Relaxed structures: F-43m BAs(110) on I-42d CuInSe2(110)

6 cells of BAs(110) on 2 of CuInSe2(110), with [1-1-1] along [1-10]; the film is strained by −0.8% and −1.2% in the plane and +0.4% along its normal. The learned potential PET-MAD placed the film on the substrate, for up to three pairs of terminations. DFT then relaxed up to 6 Å on each side of the interface, with the rest of the substrate held and the rest of the film rigid, and the same atoms of each slab alone.

The strained slab of F-43m BAs(110) alone (84 As and 84 B atoms), relaxed in r2SCAN+rVV10:
168
Lattice="4.7131 6.689 0 -9.4933 6.689 0 0 0 35.84" pbc="T T F"
As -0.544 3.541 6.71
As 2.609 4.656 6.71
As -5.29 6.886 6.71
As -2.137 8.001 6.71
As 1.016 9.116 6.71
As -3.73 12.46 6.71
B -2.456 3.927 7.257
B 0.697 5.043 7.257
B 3.851 6.157 7.257
B -7.202 7.272 7.257
B -4.048 8.387 7.257
B -0.896 9.502 7.257
B -0.177 2.532 8.576
As -2.954 5.327 8.589
B -4.923 5.876 8.576
As 0.2 6.442 8.589
B -1.77 6.991 8.575
As 3.353 7.557 8.59
B 1.383 8.106 8.576
As -7.7 8.672 8.589
As -4.547 9.787 8.59
B -6.516 10.336 8.576
As -1.394 10.902 8.589
B -3.363 11.45 8.576
As -0.573 3.639 10.275
B -2.548 4.198 10.299
As 2.58 4.754 10.275
B 0.605 5.313 10.299
B 3.759 6.428 10.299
As -5.32 6.984 10.275
B -7.294 7.543 10.299
As -2.167 8.098 10.275
B -4.141 8.658 10.299
As 0.986 9.213 10.275
B -0.988 9.773 10.299
As -3.76 12.558 10.275
B -0.178 2.535 11.978
As -2.948 5.316 11.978
B -4.924 5.88 11.978
As 0.205 6.431 11.978
B -1.771 6.995 11.978
As 3.358 7.545 11.978
B 1.382 8.109 11.978
As -7.695 8.66 11.978
As -4.542 9.775 11.978
B -6.518 10.339 11.978
As -1.388 10.89 11.978
B -3.364 11.454 11.978
As -0.575 3.643 13.675
B -2.551 4.207 13.676
As 2.578 4.758 13.675
B 0.602 5.322 13.676
B 3.756 6.437 13.676
As -5.321 6.988 13.675
B -7.298 7.552 13.676
As -2.168 8.103 13.675
B -4.144 8.667 13.676
As 0.985 9.218 13.675
B -0.991 9.782 13.676
As -3.762 12.562 13.675
B -0.178 2.535 15.373
As -2.948 5.316 15.372
B -4.924 5.88 15.373
As 0.205 6.431 15.372
B -1.771 6.995 15.373
As 3.358 7.545 15.372
B 1.382 8.109 15.373
As -7.695 8.66 15.372
As -4.542 9.775 15.372
B -6.518 10.339 15.373
As -1.388 10.89 15.372
B -3.364 11.454 15.373
As -0.575 3.643 17.07
B -2.551 4.207 17.07
As 2.578 4.758 17.07
B 0.602 5.322 17.07
B 3.756 6.437 17.07
As -5.321 6.988 17.07
B -7.298 7.552 17.07
As -2.168 8.103 17.07
B -4.144 8.667 17.07
As 0.985 9.218 17.07
B -0.991 9.782 17.07
As -3.762 12.562 17.07
B -0.178 2.535 18.768
As -2.948 5.316 18.767
B -4.924 5.88 18.768
As 0.205 6.431 18.767
B -1.771 6.995 18.768
As 3.358 7.545 18.767
B 1.382 8.109 18.768
As -7.695 8.66 18.767
As -4.542 9.775 18.767
B -6.518 10.339 18.768
As -1.388 10.89 18.767
B -3.364 11.454 18.768
As -0.575 3.643 20.464
B -2.551 4.207 20.465
As 2.578 4.758 20.464
B 0.602 5.322 20.465
B 3.756 6.437 20.465
As -5.321 6.988 20.464
B -7.298 7.552 20.465
As -2.168 8.103 20.464
B -4.144 8.667 20.465
As 0.985 9.218 20.464
B -0.991 9.782 20.465
As -3.762 12.562 20.464
B -0.178 2.535 22.162
As -2.948 5.316 22.162
B -4.924 5.88 22.162
As 0.205 6.431 22.162
B -1.771 6.995 22.162
As 3.358 7.545 22.162
B 1.382 8.109 22.162
As -7.695 8.66 22.162
As -4.542 9.775 22.162
B -6.518 10.339 22.162
As -1.388 10.89 22.162
B -3.364 11.454 22.162
As -0.575 3.643 23.859
B -2.551 4.207 23.86
As 2.578 4.758 23.859
B 0.602 5.322 23.86
B 3.756 6.437 23.86
As -5.321 6.988 23.859
B -7.298 7.552 23.86
As -2.168 8.103 23.859
B -4.144 8.667 23.86
As 0.985 9.218 23.859
B -0.991 9.782 23.86
As -3.762 12.562 23.859
B -0.176 2.53 25.537
B -4.923 5.875 25.537
B -1.769 6.989 25.537
B 1.384 8.104 25.537
B -6.516 10.334 25.537
B -3.363 11.449 25.537
As -2.946 5.312 25.555
As 0.208 6.427 25.555
As 3.361 7.541 25.555
As -7.692 8.656 25.555
As -4.539 9.771 25.555
As -1.386 10.886 25.555
As -0.581 3.657 27.246
As 2.573 4.772 27.246
As -5.327 7.002 27.246
As -2.174 8.117 27.246
As 0.979 9.231 27.246
As -3.768 12.576 27.246
B -2.55 4.203 27.265
B 0.603 5.318 27.265
B 3.756 6.433 27.265
B -7.297 7.547 27.265
B -4.144 8.662 27.265
B -0.991 9.777 27.265
B -0.086 2.268 28.578
B -4.832 5.612 28.578
B -1.679 6.727 28.578
B 1.474 7.842 28.578
B -6.425 10.072 28.578
B -3.272 11.186 28.578
As -2.921 5.226 29.116
As 0.232 6.34 29.116
As 3.385 7.455 29.116
As -7.668 8.57 29.116
As -4.515 9.685 29.116
As -1.361 10.8 29.116
